Relaxed point defects in AlCu4Ga3Te8 (P-4)

Each is one defect in a periodic cell, named by the atoms that it adds and removes. Nearby atoms may have rearranged, and its site needn't be the most stable one. Unless it was free, the lattice is the bulk crystal's, which may come from another functional.

One interstitial H atom (Al4Cu16Ga12HTe32, charge +1), loosely relaxed in r2SCAN+rVV10:
65
Lattice="-12.005 0 0 0 -12.005 0 -6.0025 -6.0025 11.9589" pbc="T T T"
Cu -3.029 -8.987 0.028
Cu -8.983 -2.992 0.017
Cu -2.975 -3.011 0.009
Al -11.979 -0.027 0.021
Te -10.485 -10.429 1.481
Te -4.494 -10.446 1.503
Te -7.49 -7.574 1.488
Te -1.481 -7.58 1.484
Te -10.492 -4.431 1.482
Te -4.486 -4.435 1.482
Te -7.487 -1.551 1.501
Te -1.491 -1.577 1.501
Ga -9.001 -11.99 2.996
Ga -2.99 -12.011 2.997
Cu -11.993 -9.013 2.98
Cu -5.994 -9 2.988
Ga -8.992 -6 2.967
Ga -2.978 -5.998 2.968
Cu -11.989 -3.007 2.989
Cu -5.985 -2.998 2.975
Te -10.475 -13.592 4.483
Te -4.479 -13.599 4.488
Te -13.495 -10.431 4.481
Te -7.496 -10.405 4.506
Te -10.493 -7.572 4.469
Te -4.448 -7.604 4.466
Te -13.507 -4.42 4.48
Te -7.51 -4.41 4.463
Cu -9.099 -9.063 5.943
Ga -5.928 -5.96 5.874
Ga -12.003 -12.027 5.962
Ga -5.987 -12.018 5.966
Cu -14.98 -9.016 5.976
Ga -12.012 -6.012 5.959
Cu -15 -3.013 5.98
Cu -8.984 -3 5.971
Te -7.487 -7.592 7.398
Te -13.567 -13.533 7.469
Te -7.573 -13.511 7.463
Te -10.44 -10.533 7.496
Te -4.39 -10.525 7.464
Te -13.573 -7.515 7.467
Te -10.42 -4.501 7.451
Te -4.413 -4.513 7.475
H -7.515 -6.21 8.641
Ga -5.981 -14.987 8.936
Ga -11.994 -15.015 8.964
Cu -14.97 -12.018 8.968
Cu -8.984 -12.02 8.967
Ga -5.932 -9.088 9.013
Ga -12.006 -9.008 8.957
Cu -14.987 -6.012 8.96
Cu -9.028 -5.965 9.019
Te -13.566 -16.508 10.462
Te -7.545 -16.466 10.511
Te -16.41 -13.529 10.464
Te -10.424 -13.519 10.464
Te -13.57 -10.49 10.476
Te -7.57 -10.518 10.48
Te -16.413 -7.517 10.471
Te -10.418 -7.535 10.481
Al -17.98 -12.022 11.949
Al -11.993 -12.007 11.948
Cu -14.982 -15.01 11.955
Al -11.992 -5.999 11.952

One interstitial H atom (Al4Cu16Ga12HTe32, charge -1), loosely relaxed in r2SCAN+rVV10:
65
Lattice="-12.005 0 0 0 -12.005 0 -6.0025 -6.0025 11.9589" pbc="T T T"
Al -6.008 -6.022 0.003
Al -0.061 -5.979 0.003
Al -6.371 -11.783 0.364
Te -10.535 -10.395 1.425
H -7.45 -10.957 1.456
Te -7.511 -7.592 1.499
Te -1.51 -7.582 1.507
Te -10.559 -4.459 1.527
Te -4.474 -4.452 1.48
Te -7.516 -1.863 1.494
Te -1.512 -1.568 1.505
Te -4.449 -10.39 1.556
Ga -8.597 -11.762 2.593
Ga -2.989 -11.994 3.017
Cu -12.009 -9.019 3.003
Cu -5.935 -8.929 3.046
Ga -9.013 -6.02 2.997
Ga -2.97 -5.974 3.009
Cu -11.946 -2.904 3.047
Cu -5.96 -3.116 3.062
Te -10.387 -13.398 4.382
Te -4.496 -13.595 4.499
Te -13.513 -10.423 4.521
Te -7.46 -10.359 4.527
Te -10.503 -7.6 4.507
Te -4.463 -7.513 4.546
Te -13.483 -4.381 4.484
Te -7.554 -4.441 4.535
Cu -9.089 -14.937 5.919
Ga -11.954 -12.033 5.946
Ga -6.014 -12.004 5.974
Cu -15.001 -8.992 6.001
Cu -9.025 -9.016 6.017
Ga -12.017 -5.995 5.98
Ga -6.047 -5.999 6.021
Cu -3.008 -3.021 5.987
Te -13.575 -13.516 7.448
Te -7.613 -13.506 7.46
Te -10.459 -10.482 7.523
Te -4.444 -10.488 7.475
Te -13.576 -7.504 7.493
Te -7.622 -7.511 7.521
Te -10.428 -4.481 7.455
Te -4.457 -4.488 7.49
Ga -12.02 -15.014 8.949
Cu -14.999 -12.003 8.916
Ga -6.034 -14.982 8.962
Cu -9.014 -12.004 8.98
Ga -6.029 -9.012 8.98
Ga -11.965 -8.921 9.047
Cu -15.036 -6.012 8.956
Cu -9.099 -6.022 9.007
Te -13.654 -16.444 10.418
Te -16.491 -13.431 10.438
Te -13.559 -10.532 10.439
Te -7.586 -16.515 10.451
Te -10.436 -13.538 10.48
Te -7.64 -10.452 10.495
Te -16.438 -7.536 10.482
Te -10.597 -7.335 10.617
Cu -15.07 -14.926 11.894
Cu -15.08 -9.143 11.913
Cu -9.09 -8.896 11.934
Cu -8.984 -15.02 11.954
Al -6.017 -6.012 11.95

One interstitial H atom (Al8Cu32Ga24HTe64, atomic moments summing to 0.7 μB), loosely relaxed in r2SCAN+rVV10:
129
Lattice="0 12.005 -11.9589 12.005 0 -11.9589 -12.005 0 -11.9589" pbc="T T T"
Te 1.512 10.425 -31.391
Cu -3.005 9.01 -29.896
Cu 2.997 9.003 -29.897
Te 1.574 7.503 -28.41
Te -1.575 10.507 -28.411
Te 4.42 10.5 -28.407
Ga 0 9.005 -26.925
Ga -5.957 9.101 -26.949
Te 1.566 4.491 -25.411
Te -1.574 7.52 -25.411
Te 4.43 7.513 -25.409
Te -4.389 10.526 -25.398
Te 1.572 10.491 -25.412
Te 7.565 10.492 -25.409
Cu 2.998 3.005 -23.918
Al -0.006 6.004 -23.929
Cu -3.016 8.984 -23.905
Cu 2.999 9.002 -23.918
Cu 8.998 9.012 -23.914
Cu -9.061 9.09 -23.869
Al -0.008 11.981 -23.917
Te -4.533 7.527 -22.461
Te 1.497 1.572 -22.431
Te -1.511 4.439 -22.433
Te 4.504 4.432 -22.431
Te 1.502 7.569 -22.43
Te 7.506 7.57 -22.428
Te -1.505 10.408 -22.418
Te 4.499 10.437 -22.435
Te 10.497 10.443 -22.427
Te -7.499 10.454 -22.406
Ga 2.994 0.012 -20.92
Cu -0.013 3.002 -20.939
Ga -3.009 6.014 -20.932
Ga 3.004 6.002 -20.934
Cu -6 8.979 -20.946
Cu 0.005 8.99 -20.914
Cu 6.005 9.013 -20.937
Cu 12.001 9.011 -20.931
Ga -3.003 11.982 -20.925
Ga 3.001 11.972 -20.902
Te -1.52 1.586 -19.435
Te 4.494 1.579 -19.43
Te -4.493 4.422 -19.439
Te 1.507 4.416 -19.448
Te 7.534 4.422 -19.44
Te -7.524 7.584 -19.435
Te -1.493 7.565 -19.406
Te 4.486 7.599 -19.441
Te 10.488 7.594 -19.433
Te -4.487 10.39 -19.435
Te 1.525 10.378 -19.392
Te 7.517 10.431 -19.435
Ga -0.003 0.004 -17.956
Cu 2.975 2.98 -17.964
Ga -6.011 5.998 -17.958
Ga 6.026 6.026 -17.987
Ga -5.999 11.983 -17.959
Cu -3.007 3.007 -17.944
Ga 0.042 5.993 -17.91
Cu 2.995 8.945 -17.874
Cu -2.992 8.99 -17.931
Ga 0 11.982 -17.944
Te -4.423 1.508 -16.451
Te 7.593 1.469 -16.457
Te -1.585 4.499 -16.451
Te 4.472 4.463 -16.536
Te 10.422 4.504 -16.457
Te 4.428 10.533 -16.472
Te 1.568 1.502 -16.442
Te -7.585 4.5 -16.448
Te -4.431 7.496 -16.45
Te 7.575 7.517 -16.442
Te -1.545 10.459 -16.432
Te 1.688 7.379 -16.322
Cu -9 0.013 -14.96
Cu -2.985 0.016 -14.965
Cu 3.003 0.002 -14.952
Ga -6.003 3.004 -14.965
Ga -0.034 2.986 -14.964
Ga 6.015 2.99 -14.98
Cu -9.007 6.004 -14.953
Cu -3.003 6.002 -14.95
Cu 9.009 6.01 -14.96
Ga -6.005 8.999 -14.967
Cu -2.983 11.979 -14.956
Ga 0.048 8.957 -14.95
Cu 3.292 5.824 -14.702
H 4.278 5.025 -13.726
Te 4.423 1.527 -13.455
Te 10.417 1.525 -13.457
Te 7.566 4.497 -13.475
Te 1.552 10.529 -13.454
Te -7.573 1.517 -13.449
Te -1.576 1.502 -13.436
Te 1.509 4.438 -13.403
Te -4.429 4.486 -13.448
Te -1.58 7.521 -13.445
Te 4.465 7.724 -13.413
Al 5.915 5.983 -12.061
Al -6 0.007 -11.967
Al 5.991 0.01 -11.978
Al 11.981 0.019 -11.966
Cu -3.004 2.998 -11.952
Cu 8.99 3.016 -11.965
Al -6.001 6.003 -11.97
Al -0.028 6.004 -11.957
Cu 2.974 2.96 -11.922
Te -4.497 1.564 -10.459
Te 7.494 1.578 -10.478
Te -1.505 4.427 -10.46
Te 4.472 4.435 -10.481
Te 1.492 7.572 -10.473
Te 1.488 1.525 -10.439
Ga 8.994 0.011 -8.976
Cu -5.999 3.004 -8.969
Cu -0.004 2.991 -8.963
Cu 5.993 3.018 -8.985
Ga -2.992 6.006 -8.973
Ga 2.995 6.003 -8.972
Te -1.514 1.56 -7.468
Te 4.481 1.596 -7.488
Te 1.509 4.421 -7.476
Ga 6.005 0.026 -6.012
Cu -2.999 2.99 -5.979
Cu 2.997 3.003 -5.98
Ga -0.004 6.006 -5.998
Te 1.568 1.504 -4.494
Ga -0.007 3.007 -3.009
